Relaxed surfaces of Ta2B (I4/mcm)

Miller indices refer to the conventional cell with roughly a = 5.8 Å, c = 4.9 Å. A slab's termination, or an adsorbate's site, needn't be the most stable one. Unless it was free, the lattice is the bulk crystal's, which may come from another functional.

A (001) slab (8 B and 16 Ta atoms), relaxed in RPBE with the first 12 atoms held:
24
Lattice="5.8309 0 0 0 5.8309 0 0 0 23.5074" pbc="T T F"
Ta 1.946 0.969 6.241
Ta 4.862 1.946 6.241
Ta 0.969 3.885 6.241
Ta 3.885 4.862 6.241
B 0 0 7.388
B 2.915 2.915 7.388
Ta 3.891 0.976 8.659
Ta 0.976 1.94 8.659
Ta 4.855 3.891 8.659
Ta 1.94 4.855 8.659
B 0 0 9.889
B 2.915 2.915 9.889
Ta 1.943 0.972 11.113
Ta 4.859 1.943 11.113
Ta 0.972 3.888 11.113
Ta 3.888 4.859 11.113
B 0 0 12.351
B 2.915 2.915 12.351
Ta 3.898 0.982 13.569
Ta 0.982 1.933 13.569
Ta 4.848 3.898 13.569
Ta 1.933 4.848 13.569
B 0 0 14.217
B 2.915 2.915 14.217

A (001) slab (8 B and 16 Ta atoms), relaxed in RPBE with the first 12 atoms held:
24
Lattice="5.8309 0 0 0 5.8309 0 0 0 23.5074" pbc="T T F"
B 0 0 6.789
B 2.915 2.915 6.789
Ta 3.898 0.983 7.435
Ta 0.983 1.933 7.435
Ta 4.848 3.898 7.435
Ta 1.933 4.848 7.435
B 0 0 8.659
B 2.915 2.915 8.659
Ta 1.94 0.976 9.889
Ta 4.855 1.94 9.889
Ta 0.976 3.891 9.889
Ta 3.891 4.855 9.889
B 0 0 11.163
B 2.915 2.915 11.163
Ta 3.894 0.978 12.337
Ta 0.978 1.937 12.337
Ta 4.852 3.894 12.337
Ta 1.937 4.852 12.337
B 0 0 13.599
B 2.915 2.915 13.599
Ta 1.947 0.968 14.755
Ta 4.863 1.947 14.755
Ta 0.968 3.883 14.755
Ta 3.883 4.863 14.755

A (001) slab with O added as an adsorbate (16 B, 1 O and 32 Ta atoms), relaxed in RPBE with the first 24 atoms held:
49
Lattice="5.8309 5.8309 0 -5.8309 5.8309 0 0 0 23.5074" pbc="T T F"
B 0 0 6.789
B -2.915 2.915 6.789
B 2.915 2.915 6.789
B 0 5.831 6.789
Ta 0.983 1.933 7.435
Ta -0.983 3.898 7.435
Ta -3.898 4.848 7.435
Ta 1.933 4.848 7.435
Ta -1.933 6.813 7.435
Ta 3.898 6.813 7.435
Ta 0.983 7.764 7.435
Ta -0.983 9.729 7.435
B 0 0 8.659
B -2.915 2.915 8.659
B 2.915 2.915 8.659
B 0 5.831 8.659
Ta -0.976 1.94 9.889
Ta 0.976 3.891 9.889
Ta -1.94 4.855 9.889
Ta 3.891 4.855 9.889
Ta -3.891 6.807 9.889
Ta 1.94 6.807 9.889
Ta -0.976 7.771 9.889
Ta 0.976 9.722 9.889
B 0 5.83 11.149
B -2.917 2.918 11.161
B 2.915 2.916 11.15
B -5.828 5.83 11.161
Ta 0.974 1.94 12.329
Ta -0.975 3.889 12.329
Ta -3.889 4.857 12.343
Ta 1.935 4.851 12.344
Ta 3.89 6.806 12.333
Ta 0.983 7.775 12.34
Ta -0.971 9.73 12.34
Ta -1.933 6.813 12.359
B 0.005 0.012 13.608
B -2.903 2.92 13.607
B 2.906 2.905 13.627
B -0.01 5.822 13.629
Ta 0.949 3.864 14.742
Ta 3.886 4.869 14.74
Ta 1.954 6.802 14.74
Ta 0.98 9.726 14.726
Ta -0.978 1.938 14.762
Ta -1.909 4.841 14.807
Ta -3.904 6.838 14.807
Ta -1.007 7.74 14.808
O -2.198 6.548 15.973

A (001) slab (16 B and 32 Ta atoms), relaxed in RPBE with the first 24 atoms held:
48
Lattice="5.8309 5.8309 0 -5.8309 5.8309 0 0 0 23.5074" pbc="T T F"
B 0 0 6.789
B -2.915 2.915 6.789
B 2.915 2.915 6.789
B 0 5.831 6.789
Ta 0.983 1.933 7.435
Ta -0.983 3.898 7.435
Ta -3.898 4.848 7.435
Ta 1.933 4.848 7.435
Ta -1.933 6.813 7.435
Ta 3.898 6.813 7.435
Ta 0.983 7.764 7.435
Ta -0.983 9.729 7.435
B 0 0 8.659
B -2.915 2.915 8.659
B 2.915 2.915 8.659
B 0 5.831 8.659
Ta -0.976 1.94 9.889
Ta 0.976 3.891 9.889
Ta -1.94 4.855 9.889
Ta 3.891 4.855 9.889
Ta -3.891 6.807 9.889
Ta 1.94 6.807 9.889
Ta -0.976 7.771 9.889
Ta 0.976 9.722 9.889
B 0 0 11.165
B -2.916 2.915 11.166
B 2.915 2.915 11.165
B 0 5.831 11.163
Ta 0.978 1.937 12.338
Ta -0.978 3.893 12.338
Ta -3.893 4.853 12.338
Ta 1.936 4.852 12.34
Ta -1.936 6.809 12.338
Ta 3.892 6.808 12.337
Ta 0.977 7.767 12.338
Ta -0.979 9.724 12.338
B 2.915 2.914 13.602
B -0.001 5.83 13.603
B 5.829 5.83 13.601
B 2.915 8.745 13.599
Ta -0.971 1.945 14.756
Ta 0.966 3.88 14.756
Ta -1.95 4.861 14.756
Ta 3.883 4.863 14.757
Ta -3.884 6.797 14.756
Ta 1.948 6.799 14.757
Ta -0.967 7.779 14.758
Ta 0.968 9.714 14.757

A (001) slab with H added as an adsorbate (16 B, 1 H and 32 Ta atoms), relaxed in RPBE with the first 24 atoms held:
49
Lattice="5.8309 5.8309 0 -5.8309 5.8309 0 0 0 23.5074" pbc="T T F"
B 0 0 6.789
B -2.915 2.915 6.789
B 2.915 2.915 6.789
B 0 5.831 6.789
Ta 0.983 1.933 7.435
Ta -0.983 3.898 7.435
Ta -3.898 4.848 7.435
Ta 1.933 4.848 7.435
Ta -1.933 6.813 7.435
Ta 3.898 6.813 7.435
Ta 0.983 7.764 7.435
Ta -0.983 9.729 7.435
B 0 0 8.659
B -2.915 2.915 8.659
B 2.915 2.915 8.659
B 0 5.831 8.659
Ta -0.976 1.94 9.889
Ta 0.976 3.891 9.889
Ta -1.94 4.855 9.889
Ta 3.891 4.855 9.889
Ta -3.891 6.807 9.889
Ta 1.94 6.807 9.889
Ta -0.976 7.771 9.889
Ta 0.976 9.722 9.889
B -0.001 0 11.149
B -2.915 2.914 11.149
B 2.915 2.917 11.16
B 0.001 5.831 11.16
Ta 0.978 1.938 12.334
Ta -0.977 3.893 12.334
Ta -3.89 4.856 12.336
Ta 1.941 4.857 12.332
Ta -1.936 6.81 12.338
Ta 3.895 6.811 12.34
Ta 0.98 7.77 12.341
Ta -0.977 9.726 12.341
B 0.003 0.007 13.619
B -2.908 2.918 13.619
B 2.909 2.916 13.603
B 0.001 5.824 13.603
Ta 0.95 9.696 14.725
Ta -0.959 1.957 14.755
Ta 0.969 3.884 14.753
Ta -1.925 4.866 14.762
Ta 3.88 4.86 14.755
Ta -3.88 6.821 14.762
Ta 1.945 6.795 14.755
Ta -0.976 7.771 14.761
H -3.648 5.098 15.875

A (001) slab with H added as an adsorbate (16 B, 1 H and 32 Ta atoms), relaxed in RPBE with the first 24 atoms held:
49
Lattice="5.8309 5.8309 0 -5.8309 5.8309 0 0 0 23.5074" pbc="T T F"
B 0 0 6.789
B -2.915 2.915 6.789
B 2.915 2.915 6.789
B 0 5.831 6.789
Ta 0.983 1.933 7.435
Ta -0.983 3.898 7.435
Ta -3.898 4.848 7.435
Ta 1.933 4.848 7.435
Ta -1.933 6.813 7.435
Ta 3.898 6.813 7.435
Ta 0.983 7.764 7.435
Ta -0.983 9.729 7.435
B 0 0 8.659
B -2.915 2.915 8.659
B 2.915 2.915 8.659
B 0 5.831 8.659
Ta -0.976 1.94 9.889
Ta 0.976 3.891 9.889
Ta -1.94 4.855 9.889
Ta 3.891 4.855 9.889
Ta -3.891 6.807 9.889
Ta 1.94 6.807 9.889
Ta -0.976 7.771 9.889
Ta 0.976 9.722 9.889
B -0.001 0 11.154
B -2.915 2.915 11.154
B 2.915 2.916 11.154
B 0.001 5.831 11.154
Ta 0.976 1.94 12.325
Ta -0.976 3.891 12.325
Ta -3.894 4.852 12.342
Ta 1.938 4.853 12.338
Ta -1.937 6.81 12.342
Ta 3.893 6.809 12.338
Ta 0.981 7.765 12.344
Ta -0.981 9.728 12.344
B 0.004 0.013 13.62
B -2.902 2.92 13.62
B 2.902 2.911 13.62
B -0.004 5.817 13.62
Ta -0.946 7.8 14.74
Ta 0.946 9.692 14.74
Ta -0.96 1.955 14.76
Ta 0.96 3.876 14.76
Ta -1.933 4.848 14.783
Ta 3.881 4.865 14.757
Ta -3.898 6.813 14.783
Ta 1.949 6.797 14.757
H -2.915 5.831 16.155
